Relaxed surfaces of CsW2Sc3Nb2O16 (P2/c)

Miller indices refer to the conventional cell with roughly a = 21.1 Å, b = 5.8 Å, c = 5.1 Å, beta = 91.2°. A slab's termination, or an adsorbate's site, needn't be the most stable one. Unless it was free, the lattice is the bulk crystal's, which may come from another functional.

A (100) slab (2 Cs, 4 Nb, 32 O, 6 Sc and 4 W atoms), relaxed in r2SCAN:
48
Lattice="5.0801 0 0 0 5.7666 0 0 0 37.5193" pbc="T T F"
Cs 3.759 4.568 8.484
O 3.096 0.728 10.35
O 0.62 5.047 10.375
O 0.141 2.395 10.591
O 2.714 3.398 10.652
W 3.708 1.833 11.518
W 1.158 3.91 11.559
O 2.131 2.201 12.648
O 4.684 3.546 12.672
O 4.452 0.721 12.812
O 1.907 5.029 12.841
Sc 1.117 1.041 13.966
Sc 3.658 4.727 13.977
O 2.848 0.668 15.097
O 0.306 5.101 15.103
O 0.159 2.265 15.319
O 2.699 3.5 15.32
Nb 3.622 1.831 16.362
Nb 1.08 3.935 16.364
O 2.011 2.267 17.413
O 4.551 3.499 17.414
O 4.395 0.671 17.627
O 1.856 5.095 17.627
Sc 1.044 1.04 18.759
Sc 3.585 4.727 18.76
O 2.773 0.671 19.893
O 0.233 5.096 19.893
O 0.078 2.268 20.106
O 2.617 3.5 20.106
Nb 3.548 1.832 21.156
Nb 1.007 3.936 21.158
O 1.93 2.266 22.2
O 4.47 3.502 22.2
O 4.323 0.666 22.417
O 1.781 5.099 22.422
Sc 0.971 1.04 23.543
Sc 3.512 4.725 23.553
O 2.722 0.737 24.678
O 0.177 5.046 24.707
O 5.025 2.22 24.847
O 2.498 3.566 24.871
W 3.471 1.857 25.96
W 0.921 3.933 26.001
O 1.915 2.369 26.868
O 4.488 3.371 26.929
O 4.009 0.72 27.145
O 1.533 5.039 27.169
Cs 0.87 1.198 29.035

A (100) slab (4 Cs, 8 Nb, 64 O, 12 Sc and 8 W atoms), relaxed in r2SCAN with the first 50 atoms held:
96
Lattice="5.0801 0 0 0 5.7666 0 0 0 58.6585" pbc="T T F"
Sc 1.044 1.032 18.76
Sc 3.584 4.735 18.76
O 2.778 0.685 19.888
O 0.238 5.082 19.888
O 0.076 2.263 20.106
O 2.616 3.504 20.106
Nb 3.544 1.844 21.145
Nb 1.003 3.922 21.145
O 1.925 2.263 22.179
O 4.465 3.503 22.179
O 4.307 0.68 22.401
O 1.767 5.087 22.401
Sc 0.962 1.034 23.525
Sc 3.502 4.733 23.525
O 2.711 0.742 24.666
O 0.171 5.024 24.666
O 5.032 2.201 24.844
O 2.491 3.566 24.844
W 3.46 1.849 25.953
W 0.92 3.918 25.953
O 1.936 2.398 26.87
O 4.476 3.369 26.87
O 3.999 0.728 27.131
O 1.459 5.038 27.131
Cs 0.819 1.382 29.329
Cs 3.359 4.384 29.329
O 2.718 0.728 31.527
O 0.178 5.038 31.527
O 4.782 2.398 31.788
O 2.242 3.369 31.788
W 3.258 1.849 32.705
W 0.718 3.918 32.705
O 1.686 2.201 33.814
O 4.226 3.566 33.814
O 4.006 0.742 33.993
O 1.466 5.024 33.993
Sc 0.676 1.034 35.134
Sc 3.216 4.733 35.134
O 2.411 0.68 36.258
O 4.951 5.087 36.258
O 4.793 2.263 36.48
O 2.253 3.503 36.48
Nb 3.174 1.844 37.513
Nb 0.634 3.922 37.513
O 1.562 2.263 38.553
O 4.102 3.504 38.553
O 3.939 0.685 38.77
O 1.399 5.082 38.77
Sc 0.593 1.032 39.899
Sc 3.133 4.735 39.899
Cs 3.754 4.574 8.483
O 3.094 0.731 10.352
O 0.618 5.05 10.374
O 0.139 2.398 10.591
O 2.712 3.401 10.652
W 3.706 1.837 11.519
W 1.156 3.913 11.559
O 2.129 2.205 12.649
O 4.681 3.551 12.672
O 4.45 0.726 12.813
O 1.904 5.033 12.841
Sc 1.116 1.043 13.965
Sc 3.654 4.729 13.978
O 2.846 0.668 15.097
O 0.303 5.102 15.102
O 0.156 2.265 15.32
O 2.695 3.499 15.319
Nb 3.618 1.832 16.362
Nb 1.077 3.934 16.363
O 2.007 2.264 17.412
O 4.546 3.502 17.412
O 4.395 0.672 17.626
O 1.856 5.094 17.626
O 2.322 0.672 41.033
O 4.863 5.095 41.033
O 4.711 2.265 41.246
O 2.171 3.502 41.246
Nb 3.101 1.833 42.295
Nb 0.56 3.934 42.296
O 1.482 2.267 43.339
O 4.022 3.501 43.339
O 3.874 0.665 43.556
O 1.332 5.098 43.562
Sc 0.523 1.038 44.68
Sc 3.062 4.723 44.693
O 2.273 0.733 45.817
O 4.807 5.041 45.846
O 4.577 2.216 45.987
O 2.049 3.561 46.01
W 3.022 1.853 47.099
W 0.472 3.929 47.14
O 1.466 2.365 48.007
O 4.039 3.368 48.067
O 3.56 0.717 48.285
O 1.084 5.036 48.307
Cs 0.424 1.193 50.175
